Relaxed structures: Au3Ti on amorphous ZrO2

The learned potential PET-MAD made the oxide and the electrode by melting and quenching. DFT then relaxed the atoms toward forces of 0.1 eV/Å.

A periodic stack of oxide and electrode (Au53O84Ti18Zr42), relaxed in r2SCAN:
197
Lattice="10.5 0 0 0 10.5 0 0 0 26.7428" pbc="T T T"
Zr 2.028 8.471 0.112
Zr 9.791 0.775 0.229
O 0.502 9.678 0.338
Zr 7.479 3.419 0.525
O 3.286 4.482 0.572
Zr 9.877 6.018 0.558
O 3.451 1.669 0.709
O 5.931 10.094 0.917
O 0.79 4.39 1.097
O 1.026 6.996 1.193
O 3.714 6.955 1.217
O 6.368 7.541 1.211
O 0.86 1.836 1.35
O 3.223 9.531 1.297
O 5.91 4.867 1.629
O 8.702 1.975 1.704
O 6.181 2.304 1.684
O 8.705 4.707 1.709
O 8.725 9.958 1.828
Zr 2.331 5.588 2.111
O 9.078 7.18 2.06
Zr 4.842 8.544 2.188
Zr 7.111 0.577 2.333
Zr 2.566 0.802 2.332
Zr 10.254 3.176 2.707
Zr 7.297 6.304 2.683
Zr 5.441 3.53 3.205
Zr 9.593 8.752 3.296
O 3.536 4.501 3.411
O 0.924 9.95 3.429
O 3.999 1.914 3.494
O 6.122 9.662 3.503
O 0.704 4.805 3.636
O 3.492 9.945 3.628
O 1.478 2.083 3.732
O 5.466 7.074 3.669
O 2.76 6.963 3.822
O 7.014 4.686 3.96
O 6.513 1.705 4.137
O 7.964 7.689 4.161
O 9.387 2.326 4.359
O 9.01 10.247 4.618
O 0.339 7.674 4.683
Zr 2.248 8.755 4.83
Zr 4.819 0.448 4.938
Zr 0.35 0.821 5.049
Zr 2.847 3.058 5.103
Zr 4.115 6.051 5.098
O 4.97 4.147 5.299
Zr 6.505 8.429 5.334
Zr 0.321 5.804 5.412
O 4.438 8.877 5.545
Zr 7.921 1.326 5.639
O 8.981 5.273 5.578
O 2.364 4.931 5.952
O 1.598 10.153 6.04
O 6.525 10.407 6.039
O 3.799 1.649 6.092
Zr 7.096 4.752 6.085
O 1.089 2.511 6.172
O 5.895 6.599 6.199
O 7.301 2.889 6.623
O 9.669 0.923 6.979
Au 3.088 7.551 7.496
Au 8.35 7.759 7.682
Ti 0.371 2.396 7.9
Ti 2.421 5.129 7.958
Ti 5.707 6.995 8.165
Au 10.304 4.99 8.253
Au 0.472 7.794 8.407
Au 2.977 2.443 8.543
Au 5.022 4.386 8.485
Ti 9.535 10.111 8.462
Au 1.909 10.204 8.909
Au 8.299 2.754 8.95
Au 7.612 5.388 9.088
Au 6.843 9.531 9.07
Au 4.759 0.695 9.691
Au 4.285 8.579 9.89
Au 10.225 1.325 10.44
Au 1.652 4.041 10.409
Au 2.332 6.683 10.436
Au 5.362 6.06 10.736
Ti 9.512 4.075 10.845
Au 9.54 6.73 10.793
Ti 2.342 1.439 10.964
Au 4.67 3.022 11.04
Au 8.838 9.387 11.047
Au 7.269 1.262 11.066
Ti 0.911 8.834 11.121
Au 7.113 3.996 11.844
Au 6.112 8.524 12.1
Ti 1.007 5.767 12.611
Ti 3.649 7.579 12.611
Au 3.588 4.962 12.717
Ti 5.394 0.622 12.846
Au 0.645 2.922 12.78
Au 2.782 10.086 12.755
Au 0.06 0.228 13.138
Ti 8.79 7.593 13.304
Au 3.343 2.323 13.465
Ti 8.491 2.317 13.547
Au 6.104 6.017 13.494
Au 9.13 4.984 13.6
Au 7.85 10.151 13.559
Au 0.961 8.054 13.849
Au 5.955 3.055 14.325
Au 1.802 4.477 14.899
Ti 6.037 8.441 14.87
Au 3.958 0.168 15.206
Ti 1.447 1.728 15.249
Au 3.466 7.741 15.207
Ti 4.325 5.136 15.418
Ti 6.601 0.78 15.566
Au 9.135 8.595 15.735
Au 9.351 0.829 15.752
Au 7.654 6.249 15.76
Ti 10.44 6.236 15.784
Au 9.83 3.493 15.865
Au 1.306 9.73 16.11
Au 7.22 3.66 16.88
Au 4.903 2.053 17.136
Au 5.528 7.162 17.252
Au 2.31 3.052 17.412
Au 2.359 5.772 17.374
Au 5.472 9.834 17.634
Au 4.815 4.631 17.949
Ti 2.873 0.483 18.03
Au 7.61 1.107 18.02
Au 9.171 5.281 17.975
Au 2.979 8.375 17.971
Au 0.343 1.202 18.153
Au 0.343 7.376 18.248
Au 9.253 9.493 18.511
O 3.098 0.639 19.847
O 1.801 4.117 20.259
O 3.253 7.676 20.316
O 7.012 1.634 20.375
O 4.91 5.148 20.484
Zr 3.056 5.751 20.637
O 10.258 2.654 20.685
O 8.417 4.545 20.738
Zr 10.47 4.883 20.711
Zr 1.739 1.997 20.779
O 7.156 7.32 20.811
O 5.308 10.075 20.856
O 0.82 6.674 21.126
Zr 3.379 9.409 21.234
Zr 6.675 5.487 21.291
Zr 8.363 2.545 21.398
O 1.378 10.332 21.549
O 3.638 2.61 21.586
Zr 5.429 1.484 21.758
Zr 0.182 8.623 21.906
Zr 6.656 8.887 21.89
O 8.803 9.382 21.883
O 6.544 3.378 22.164
O 4.853 8.151 22.523
O 0.141 4.628 22.715
O 2.86 5.329 22.663
O 6.831 0.385 22.817
O 1.48 2.226 22.89
O 2.111 8.178 22.929
O 3.607 10.464 23.015
O 9.102 1.825 23.218
O 6.649 5.853 23.249
O 9.972 7.218 23.296
Zr 3.223 3.4 23.5
O 5.028 2.23 23.749
Zr 1.273 6.198 23.75
O 0.033 9.795 23.769
Zr 8.582 10.37 23.768
Zr 1.718 0.394 23.879
O 8.405 4.288 23.984
O 7.479 8.461 24.017
Zr 6.382 3.839 24.223
Zr 10.151 3.298 24.337
Zr 8.409 6.433 24.345
Zr 3.917 8.467 24.254
O 1.647 4.095 24.848
O 4.529 4.571 24.837
O 3.015 1.957 25.043
O 5.374 9.9 25.096
O 10.216 5.648 25.299
O 2.462 7.109 25.27
O 0.545 1.522 25.389
O 2.693 9.771 25.351
O 5.231 7.438 25.566
Zr 4.78 1.152 25.742
O 6.406 2.366 25.808
O 8.286 10.378 25.818
O 6.864 5.006 25.988
O 9.163 2.929 26.175
O 8.409 7.274 26.193
Zr 6.85 8.734 26.174
Zr 2.013 2.98 26.633
Zr 4.905 5.685 26.606

A periodic stack of oxide and electrode (Au53O84Ti18Zr42), relaxed in r2SCAN:
197
Lattice="10.5 0 0 0 10.5 0 0 0 27.2731" pbc="T T T"
Zr 6.289 8.261 0.124
Zr 7.588 1.625 0.341
Zr 3.7 10.335 0.367
Zr 3.289 3.243 0.661
O 10.381 5.075 0.751
O 6.738 10.283 0.809
O 6.993 3.575 0.926
O 5.528 6.467 1.124
Zr 9.484 6.713 1.182
O 1.449 2.477 1.255
O 9.351 2.514 1.349
O 4.537 8.768 1.345
O 1.905 10.092 1.334
O 4.25 1.448 1.727
O 7.733 8.087 1.674
O 1.953 7.352 1.806
O 10.028 10.353 1.947
O 3.564 4.732 2.017
Zr 3.848 7.079 2.306
O 7.367 1.448 2.542
O 8.288 5.527 2.485
Zr 8.018 9.849 2.513
Zr 0.437 1.747 2.799
Zr 7.873 3.52 2.813
Zr 1.148 8.844 2.945
O 9.919 7.592 3.108
Zr 5.367 1.14 3.495
O 5.836 3.212 3.705
O 3.116 8.607 3.683
O 6.273 9.843 3.672
O 9.65 2.965 3.849
O 2 2.838 3.951
Zr 3.44 4.371 4.003
O 1.072 0.213 4.072
O 4.704 6.194 4.113
Zr 8.529 6.484 4.274
O 2.059 5.665 4.429
O 8.82 9.978 4.453
O 7.807 4.501 4.737
O 3.754 0.674 4.807
O 7.181 7.58 5.272
O 0.936 8.449 5.33
O 6.333 1.255 5.468
O 9.893 5.815 5.545
O 4.032 3.291 5.631
Zr 3.2 9.288 5.558
Zr 7.063 9.858 5.692
Zr 2.414 1.939 5.772
Zr 6.294 3.368 5.784
Zr 9.698 3.627 5.802
Zr 5.275 6.875 5.936
Zr 10.328 10.254 5.909
O 0.223 1.793 5.995
Zr 1.329 6.525 6.029
O 3.26 7.323 6.232
O 5.172 9.025 6.155
O 5.841 5.126 6.645
O 8.097 2.954 6.684
O 1.122 4.244 6.665
O 1.972 0.014 6.764
O 8.628 10.002 6.942
Ti 1.524 4.303 8.435
Au 4.069 5.103 8.419
Au 3.307 2.39 8.571
Ti 1.952 0.196 8.708
Au 4.946 0.156 8.752
Au 1.057 6.943 8.837
Au 8.271 3.031 8.908
Au 8.415 7.201 9.048
Au 10.196 9.391 8.986
Au 0.354 2.217 9.546
Au 5.638 7.115 9.525
Au 3.298 8.685 9.71
Au 9.821 5.01 10.009
Au 6.248 4.361 10.228
Au 7.127 9.342 10.281
Au 6.559 1.586 10.452
Ti 3.087 6.154 10.562
Au 9.315 0.433 11.094
Au 3.533 3.635 11.184
Au 2.158 1.231 11.431
Ti 8.562 3.212 11.501
Ti 7.694 6.419 11.486
Ti 1.094 9.282 11.461
Ti 4.577 10.451 11.456
Au 0.766 6.714 11.652
Au 0.701 3.641 12.169
Au 5.146 5.87 12.281
Au 3.471 8.317 12.532
Au 9.116 8.223 12.694
Au 6.321 8.448 12.812
Ti 7.376 0.458 12.908
Au 5.416 2.318 12.88
Au 7.268 4.544 13.484
Au 2.629 5.496 13.454
Ti 9.766 5.512 13.508
Au 10.279 0.1 13.733
Ti 2.609 0.18 13.832
Au 9.225 2.582 14.055
Au 2.959 2.827 14.064
Au 1.154 8.195 14.176
Au 5.176 10.394 14.531
Ti 7.535 7.045 14.831
Au 4.637 7.118 14.806
Ti 5.071 4.454 15.01
Au 0.762 4.164 15.298
Au 7.938 9.854 15.294
Au 6.755 2.113 15.353
Au 1.263 1.474 15.889
Ti 2.269 6.459 15.943
Au 10.061 6.632 15.885
Au 3.047 9.345 16.047
Ti 8.304 4.427 16.11
Ti 0.103 9.515 16.242
Ti 4.066 1.714 16.378
Ti 5.809 8.638 16.634
Au 9.235 2.064 17.01
Au 6.129 5.932 17.093
Au 3.451 4.44 17.157
Au 8.389 8.127 17.444
Au 6.364 3.184 17.83
Au 0.692 5.029 17.978
Au 3.734 7.313 18.056
Au 7.217 0.403 18.201
Au 0.966 7.86 18.164
Au 4.623 10.336 18.406
Ti 0.945 2.497 18.587
Au 8.462 5.181 18.616
Au 1.919 10.49 18.555
Au 9.801 10.308 18.687
Au 3.615 2.357 18.916
Au 6.166 7.955 19.164
O 0.502 2.971 20.354
O 1.923 6.356 20.415
O 4.753 3.477 20.745
O 7.949 2.07 20.768
O 9.407 6.35 20.834
O 3.435 9.249 20.833
Zr 0.412 5.125 20.895
O 7.288 8.489 21.081
Zr 7.432 10.442 21.178
O 9.548 0.028 21.387
Zr 3.123 7.404 21.533
O 5.679 0.873 21.597
Zr 6.464 3.189 21.65
Zr 9.699 2.203 21.775
Zr 3.819 0.196 22.134
O 2.685 1.849 22.102
Zr 3.38 3.748 22.244
Zr 8.04 6.92 22.169
O 4.258 5.859 22.266
O 9.698 4.104 22.388
O 7.035 5.05 22.372
O 1.697 4.87 22.657
O 1.583 8.006 22.719
Zr 0.15 9.627 22.858
O 9.327 8.184 23.138
O 7.957 2.428 23.325
O 5.16 3.453 23.277
O 4.157 8.791 23.335
O 6.382 7.572 23.396
O 7.472 10.346 23.39
O 10.371 1.286 23.501
O 2.043 10.239 23.537
Zr 5.482 5.916 23.974
O 4.442 0.813 24.113
O 8.537 6.168 24.169
O 2.925 3.28 24.348
Zr 8.602 4.168 24.253
Zr 5.908 9.39 24.384
Zr 2.518 8.299 24.618
Zr 2.241 1.355 24.745
O 3.413 6.432 24.681
Zr 8.664 0.902 24.782
Zr 1.77 5.139 24.802
O 10.121 9.686 24.917
Zr 5.146 2.559 25.128
O 6.632 4.375 25.089
O 10.443 4.382 25.137
O 0.9 7.055 25.092
Zr 9.246 7.713 25.278
O 6.636 1.352 25.732
O 7.489 8.809 25.655
O 8.765 2.776 25.926
O 5.701 6.753 25.853
O 0.801 1.507 26.111
O 4.888 9.375 26.146
O 2.236 9.742 26.103
O 3.592 1.619 26.416
O 2.033 4.181 26.641
O 4.767 3.895 26.682
O 8.976 0.415 26.791
O 8.136 6.417 26.896
Zr 0.057 3.372 27.048
Zr 6.387 5.202 27.068
Zr 0.342 10.139 27.114
O 10.132 8.238 27.194

A periodic stack of oxide and electrode (Au53O84Ti18Zr42), relaxed in r2SCAN:
197
Lattice="10.5 0 0 0 10.5 0 0 0 27.1706" pbc="T T T"
Zr 6.248 6.273 0.012
Zr 7.83 2.506 0.109
O 0.619 0.995 0.376
Zr 2.097 2.434 0.548
O 4.272 6.646 0.506
O 8.394 0.69 0.839
O 5.961 1.742 0.765
O 6.523 4.39 0.931
O 1.977 7.406 1.096
O 7.962 6.725 1.23
O 6.546 9.21 1.369
O 2.413 4.326 1.543
Zr 4.899 3.472 1.816
O 9.274 9.057 1.817
O 3.445 1.556 1.88
Zr 8.723 4.984 2.026
O 0.175 5.663 1.991
Zr 5.256 0.165 2.145
Zr 9.958 0.702 2.077
O 8.63 2.822 2.133
O 3.912 9.018 2.067
O 0.968 2.273 2.461
Zr 0.419 7.802 2.508
Zr 3.819 7.088 2.681
O 5.937 6.989 2.83
O 0.999 9.928 2.762
Zr 7.512 8.227 2.976
O 4.476 5.019 3.056
O 5.733 2.208 3.236
Zr 1.274 4.184 3.33
Zr 2.271 0.885 3.553
O 7.373 4.64 3.651
O 1.94 7.381 3.737
O 9.337 7.228 3.803
O 6.606 9.949 3.753
O 9.904 4.15 3.98
O 4.098 0.373 4.055
O 9.56 1.128 4.064
Zr 8.42 2.828 4.334
O 2.548 2.769 4.403
Zr 5.927 5.768 4.664
O 4.259 7.125 4.736
O 2.051 5.107 4.972
O 7.053 7.727 5.021
Zr 5.212 1.79 5.161
O 5.031 3.89 5.426
O 1.607 0.202 5.491
O 7.16 1.5 5.509
O 8.922 9.433 5.52
Zr 2.502 6.947 5.77
Zr 6.87 9.674 5.835
Ti 3.199 3.869 5.917
Zr 9.012 7.303 5.965
Zr 10.178 0.476 6.051
O 7.597 5.549 6.162
O 0.577 7.692 6.249
O 9.697 2.469 6.287
O 5.065 10.421 6.316
O 3.582 2.076 6.719
Zr 3.122 10.482 6.941
O 2.842 8.412 7.315
Au 4.505 5.632 7.665
Ti 7.213 5.353 7.945
Ti 10.099 3.096 8.02
Au 1.726 4.845 7.982
Ti 0.853 7.996 8.206
Au 6.859 7.924 8.275
Au 9.236 9.573 8.383
Au 7.506 2.71 8.471
Au 9.736 5.843 8.483
Ti 3.158 2.54 8.621
Au 0.985 0.795 8.68
Au 6.78 0.104 8.88
Ti 3.893 7.891 8.907
Au 5.307 3.887 9.586
Au 4.04 0.156 9.674
Au 1.23 3.315 10.388
Au 2.688 5.904 10.381
Au 9.146 1.13 10.462
Au 9.008 4.055 10.524
Au 9.64 7.853 10.582
Au 1.923 8.971 10.577
Au 7.259 6.216 10.665
Au 5.603 8.505 10.861
Au 6.467 1.716 11.14
Au 3.721 2.371 11.403
Au 1.071 0.792 11.761
Ti 0.292 5.717 11.761
Au 5.04 5.102 12.016
Ti 3.597 7.468 12.296
Au 7.95 9.626 12.257
Ti 4.808 0.047 12.534
Au 7.447 3.881 12.84
Ti 0.159 8.977 12.789
Ti 2.445 4.464 12.851
Au 10.406 3.292 13
Au 8.932 7.074 13.514
Au 6.037 7.856 13.562
Au 2.696 9.473 13.78
Au 9.678 0.766 13.903
Au 6.781 1.298 13.919
Au 2.595 1.836 13.865
Ti 4.867 3.197 13.984
Au 1.514 6.895 13.959
Au 4.309 5.828 14.573
Ti 10.144 5.062 14.903
Au 7.27 5.482 15.178
Au 5.051 10.019 15.268
Au 8.512 2.945 15.439
Au 0.386 9.27 15.528
Au 8.076 9.586 15.502
Au 2.21 4.103 15.658
Ti 0.706 1.838 15.864
Au 5.189 3.814 16.538
Ti 9.005 7.152 16.482
Ti 2.882 9.016 16.496
Au 3.422 1.509 16.558
Au 6.351 7.739 16.622
Au 1.139 6.572 16.742
Au 6.492 1.346 17.119
Au 3.877 6.619 17.143
Au 10.313 4.015 17.394
Au 9.318 1.296 17.695
Au 1.388 0.194 17.891
Ti 7.756 3.53 18.244
Ti 7.741 9.589 18.267
Au 6.127 5.469 18.517
Au 10.163 8.54 18.496
Au 5.008 9.493 18.468
Au 8.896 6.021 18.826
Au 2.478 8.228 19.007
Zr 6.119 1.234 19.97
O 7.585 2.828 19.995
O 7.799 10.473 19.997
O 5.046 6.563 20.431
O 2.596 4.705 20.541
O 4.815 2.57 20.853
Zr 4.463 4.683 20.867
O 1.226 7.037 21.135
O 7.478 8.117 21.246
Zr 5.372 8.348 21.164
O 0.207 10.156 21.178
O 5.392 0.009 21.438
O 0.022 3.135 21.351
Zr 0.914 5.098 21.581
O 9.303 5.387 21.557
Zr 8.792 9.771 21.722
Zr 8.485 3.404 21.829
O 2.596 0.232 22.081
Zr 1.592 8.776 22.074
O 3.642 8.199 22.238
Zr 0.825 1.429 22.279
O 6.903 4.923 22.251
O 9.08 1.314 22.474
Zr 4.202 1.362 22.557
O 2.537 2.702 22.555
Zr 8.064 6.667 22.57
O 9.677 8.106 22.711
O 6.658 2.316 22.824
O 4.339 5.084 22.912
O 5.938 7.578 23.233
O 7.598 9.905 23.446
O 0.929 4.761 23.61
O 1.802 7.521 23.796
O 0.64 9.958 23.753
O 8.542 3.696 23.936
Zr 3.77 6.857 23.859
Zr 6.058 4.069 23.959
Zr 7.855 1.341 24.244
O 0.71 2.108 24.191
O 4.844 0.292 24.259
O 4.38 2.825 24.285
O 9.007 6.387 24.435
Zr 2.377 3.451 24.476
Zr 6.024 9.125 24.637
Zr 0.025 7.928 24.715
Zr 9.863 4.654 25.234
O 3.034 5.436 25.298
O 4.279 8.13 25.344
O 6.096 5.446 25.389
Zr 0.627 0.495 25.536
O 6.632 2.642 25.514
O 9.167 1.716 25.74
O 6.934 0.096 25.843
O 2.561 1.578 25.82
O 9.634 9.337 25.88
Zr 4.843 1.543 26.053
O 0.445 6.375 26.077
O 6.927 7.964 26.107
O 1.728 9.257 26.13
O 1.165 3.849 26.321
O 8.924 4.312 27.04
O 4.008 3.213 27.076
Zr 2.075 5.643 27.062
Zr 3.323 8.735 27.103
O 4.411 10.379 27.148
Zr 8.048 9.351 27.16

A periodic stack of oxide and electrode (Au53O84Ti18Zr42), relaxed in r2SCAN:
197
Lattice="10.5 0 0 0 10.5 0 0 0 26.9769" pbc="T T T"
O 5.014 2.615 0.064
Zr 7.577 5.796 0.319
Zr 9.444 9.078 0.275
Zr 4.173 7.477 0.428
O 5.402 9.136 0.519
O 3.098 0.513 0.604
Zr 10.421 4.056 0.623
O 9.008 2.383 0.737
O 1.676 2.76 0.897
O 2.424 8.299 1.028
Zr 6.94 2.392 1.108
O 1.396 5.28 1.081
O 5.746 6.399 1.134
O 7.958 7.799 1.068
O 0.492 0.035 1.161
O 10.437 7.93 1.624
O 6.873 4.338 1.73
O 5.81 0.878 1.761
O 9.081 5.395 1.821
O 8.468 10.204 1.842
O 3.801 4.086 1.925
Zr 6.569 9.525 2.235
Zr 2.378 9.979 2.225
Zr 1.584 6.758 2.363
Zr 9.85 1.231 2.575
O 3.771 6.921 2.59
O 10.369 3.281 2.719
Zr 5.148 5.265 2.768
Zr 8.905 7.311 2.982
O 7.937 2.096 3.095
Zr 2.186 3.195 3.111
O 4.228 9.749 3.173
O 1.484 1.046 3.335
Zr 8.38 4.102 3.383
O 6.793 7.936 3.486
O 0.173 6.613 3.765
O 1.916 8.541 3.791
O 2.195 5.081 3.856
O 3.878 2.451 4.044
O 6.257 4.023 3.993
O 6.77 10.492 4.227
O 8.221 5.864 4.345
O 9.746 0.946 4.599
Zr 3.837 7.717 4.606
O 9.145 8.529 4.603
Zr 4.679 0.691 4.663
O 4.75 5.873 4.774
O 1.3 3.081 5.08
Zr 7.922 1.481 5.365
O 8.592 3.494 5.351
Zr 0.54 7.952 5.384
Zr 7.151 8.668 5.459
Zr 1.179 1.033 5.626
O 5.104 8.863 5.614
O 3.053 0.427 5.72
Zr 5.239 3.924 5.695
O 5.921 1.969 5.759
O 2.39 6.974 5.828
Zr 1.685 4.914 5.89
O 0.639 9.707 6.202
O 10.465 6.027 6.281
Zr 8.52 5.406 6.377
O 7.646 7.179 6.65
O 3.411 3.976 6.651
O 7.822 10.266 6.657
O 6.605 4.67 6.955
Au 0.794 2.877 8.213
Au 8.554 2.461 8.334
Ti 3.334 3.473 8.473
Ti 7.958 10.434 8.5
Au 2.973 0.732 8.623
Au 5.672 2.004 8.646
Au 0.163 0.261 8.785
Ti 6.609 4.408 8.825
Au 4.366 5.875 8.856
Au 1.535 5.445 9.05
Au 6.821 7.212 9.149
Au 5.427 9.808 9.134
Au 9.163 5.08 9.186
Au 1.626 8.344 9.175
Au 9.354 8.327 9.249
Au 8.95 1.21 10.865
Ti 4.365 1.363 10.88
Au 1.565 1.545 11.047
Au 3.092 6.787 11.098
Au 3.712 3.922 11.23
Au 6.639 3.116 11.263
Ti 5.697 5.781 11.322
Au 10.495 6.714 11.276
Au 2.998 9.658 11.261
Au 0.023 3.805 11.4
Ti 0.155 9.583 11.435
Ti 8.003 8.008 11.508
Au 5.421 8.352 11.529
Au 6.682 0.27 12.012
Au 8.218 5.267 12.268
Ti 1.883 5.286 12.869
Au 1.587 7.963 13.203
Au 9.983 1.471 13.401
Au 4.935 1.897 13.491
Au 2.222 2.783 13.455
Au 8.796 9.432 13.529
Ti 4.518 9.811 13.546
Au 5.613 4.576 13.69
Au 1.839 0.045 13.817
Au 4.12 6.944 13.947
Au 6.937 7.277 13.969
Au 10.3 4.211 14.248
Ti 9.824 6.947 14.217
Ti 7.838 4.946 15.119
Au 1.896 6.039 15.431
Ti 3.629 3.779 15.472
Au 7.362 0.194 15.572
Ti 2.574 8.713 15.655
Au 6.189 2.817 15.837
Au 10.193 10.283 15.84
Au 3.873 0.806 15.897
Au 5.328 8.827 15.893
Au 9.063 2.453 15.965
Au 1.4 2.329 16.136
Ti 8.381 8.112 16.146
Ti 10.131 5.191 16.809
Au 6.366 6.429 16.82
Au 0.413 7.792 17.008
Au 3.684 7.066 17.599
Au 1.793 10.275 17.719
Au 7.779 4.241 17.815
Au 2.099 4.557 17.81
Au 4.853 4.332 17.928
Au 7.133 9.411 18.233
Au 5.583 1.526 18.271
Ti 4.313 9.674 18.273
Ti 3.057 2.088 18.43
Au 8.287 1.496 18.472
Au 8.701 7.01 18.521
Ti 9.839 9.757 18.696
Au 0.406 1.942 18.827
O 4.544 9.361 20.161
O 8.19 5.526 20.338
O 3.209 2.495 20.36
O 10.469 9.53 20.381
O 2.271 7.534 20.476
O 4.279 5.65 20.744
Zr 2.682 4.423 20.773
O 0.79 4.908 20.777
O 6.158 7.496 20.823
Zr 3.808 0.648 20.955
O 8.153 0.303 21.317
Zr 6.417 5.504 21.302
Zr 4.065 7.6 21.327
Zr 6.633 9.421 21.309
O 6.103 3.515 21.35
O 9.057 2.827 21.489
Zr 10.15 0.954 21.55
Zr 9.533 4.861 21.662
Zr 0.943 8.233 21.726
O 5.636 0.744 21.765
Zr 7.231 2.094 22.1
O 2.639 9.929 22.059
O 1.079 2.008 22.522
O 10.229 6.858 22.612
O 2.732 4.454 22.831
O 5.044 8.834 22.768
O 0.127 9.785 22.84
O 7.697 5.281 22.889
O 2.591 7.548 23.131
O 7.61 8.775 23.072
O 5.237 6.149 23.189
O 8.856 1.101 23.639
O 10.098 4.375 23.634
Zr 1.358 3.354 23.925
O 7.04 2.759 23.994
Zr 3.296 9.399 23.985
Zr 9.172 9.636 24.198
Zr 6.453 4.669 24.433
Zr 3.514 5.938 24.38
Zr 10.361 6.209 24.645
Zr 6.238 8.337 24.573
O 4.558 4.269 24.942
O 4.992 10.203 24.911
O 1.59 5.361 24.991
O 4.167 7.819 25.232
O 2.012 10.278 25.151
Zr 8.518 2.122 25.417
O 2.559 2.493 25.398
O 10.151 8.145 25.388
O 6.779 6.498 25.475
O 7.713 9.126 25.645
O 0.051 2.818 25.718
O 9.773 0.288 25.914
O 7.433 3.95 26.185
O 9.501 5.507 26.302
Zr 1.264 1.106 26.434
O 7.039 1.176 26.398
O 3.547 5.782 26.554
Zr 4.978 0.564 26.733
Zr 3.417 3.76 26.848
